Relaxed surfaces of NbCuBaS4 (I-4)

Miller indices refer to the conventional cell with roughly a = 7.7 Å, c = 5.6 Å. A slab's termination, or an adsorbate's site, needn't be the most stable one. Unless it was free, the lattice is the bulk crystal's, which may come from another functional.

A (100) slab (4 Ba, 4 Cu, 4 Nb and 16 S atoms), relaxed in r2SCAN with the first 12 atoms held:
28
Lattice="5.5385 0 0 0 7.8681 0 0 0 30.6931" pbc="T T F"
S 4.131 5.48 12.385
Ba 1.385 0 13.38
Cu 0 3.934 13.38
Nb 2.769 3.934 13.38
S 4.131 2.389 14.374
S 1.408 4.929 14.925
S 4.177 6.873 15.768
S 1.362 1.546 16.319
Nb 0 0 17.314
Cu 2.769 0 17.314
Ba 4.154 3.934 17.314
S 1.362 6.323 18.308
S 4.132 6.659 7.947
S 1.281 1.563 8.332
Nb 5.499 7.849 9.324
Cu 2.732 0.007 9.352
Ba 4.849 3.933 9.643
S 1.346 6.362 10.411
S 4.153 1.021 10.875
S 1.4 2.899 11.866
S 4.17 1.035 18.827
S 1.384 2.913 19.818
S 4.116 5.44 20.282
Ba 2.079 0.001 21.05
Cu 5.501 3.927 21.341
Nb 2.73 3.953 21.369
S 4.05 2.371 22.361
S 1.363 5.143 22.747
